Relaxed structures: Fr2SnI4

The outermost plane of I on both faces of a (100) film of Fr2SnI4 was replaced by Cl or Br. The film has 28 atoms in its cell. They relaxed, at the in-plane lattice that an earlier step gave it.

A (100) film of Fr2SnI4, about 12 Å thick (on the ordered crystal's own axes), relaxed in PBEsol:
28
Lattice="19.1688 0 0 0 6.1387 0 0 0 22.207" pbc="T T F"
I 0 0 6.398
I 9.584 0 6.464
Sn 9.584 3.069 6.641
Fr 2.752 3.069 7.025
I 6.468 3.069 6.974
I 12.701 3.069 6.974
Fr 16.417 3.069 7.025
Sn 0 0 9.409
I 3.128 0 9.447
Fr 6.979 0 9.391
Fr 12.19 0 9.391
I 16.041 0 9.447
I 9.584 3.069 9.582
I 0 3.069 9.67
I 9.584 0 12.537
I 0 0 12.625
Fr 2.606 3.069 12.816
I 6.456 3.069 12.76
Sn 9.584 3.069 12.798
I 12.713 3.069 12.76
Fr 16.563 3.069 12.816
I 3.116 0 15.233
Fr 6.833 0 15.182
Fr 12.336 0 15.182
I 16.052 0 15.233
Sn 0 0 15.566
I 0 3.069 15.743
I 9.584 3.069 15.809

A (100) film of Fr2SnI4, about 12 Å thick (on the ordered crystal's own axes), with Cl for the outermost I, relaxed in PBEsol:
28
Lattice="19.1688 0 0 0 6.1387 0 0 0 22.4106" pbc="T T F"
Cl 0 0 6.846
Sn 9.584 3.069 6.781
Cl 9.584 0 6.962
I 6.47 3.069 6.979
I 12.699 3.069 6.979
Fr 2.735 3.069 7.147
Fr 16.433 3.069 7.147
Sn 0 0 9.425
I 3.143 0 9.442
Fr 7.048 0 9.351
Fr 12.121 0 9.351
I 16.026 0 9.442
I 9.584 3.069 9.674
I 0 3.069 9.771
I 9.584 0 12.64
I 0 0 12.737
I 6.442 3.069 12.968
Sn 9.584 3.069 12.985
I 12.727 3.069 12.968
Fr 2.537 3.069 13.059
Fr 16.632 3.069 13.059
Fr 6.849 0 15.264
Fr 12.32 0 15.264
I 3.114 0 15.432
I 16.055 0 15.432
Cl 0 3.069 15.448
Sn 0 0 15.63
Cl 9.584 3.069 15.565

A (100) film of Fr2SnI4, about 12 Å thick (on the ordered crystal's own axes), with Br for the outermost I, relaxed in PBEsol:
28
Lattice="19.1688 0 0 0 6.1387 0 0 0 22.4106" pbc="T T F"
Br 0 0 6.705
Br 9.584 0 6.802
Sn 9.584 3.069 6.762
I 6.467 3.069 7.024
I 12.702 3.069 7.024
Fr 2.731 3.069 7.137
Fr 16.438 3.069 7.137
Fr 7.013 0 9.417
Fr 12.156 0 9.417
Sn 0 0 9.468
I 3.136 0 9.493
I 16.033 0 9.493
I 9.584 3.069 9.676
I 0 3.069 9.776
I 9.584 0 12.635
I 0 0 12.735
I 6.449 3.069 12.918
Sn 9.584 3.069 12.943
I 12.72 3.069 12.918
Fr 2.572 3.069 12.994
Fr 16.597 3.069 12.994
Fr 6.854 0 15.274
Fr 12.315 0 15.274
I 3.117 0 15.386
I 16.051 0 15.386
Sn 0 0 15.649
Br 0 3.069 15.608
Br 9.584 3.069 15.706
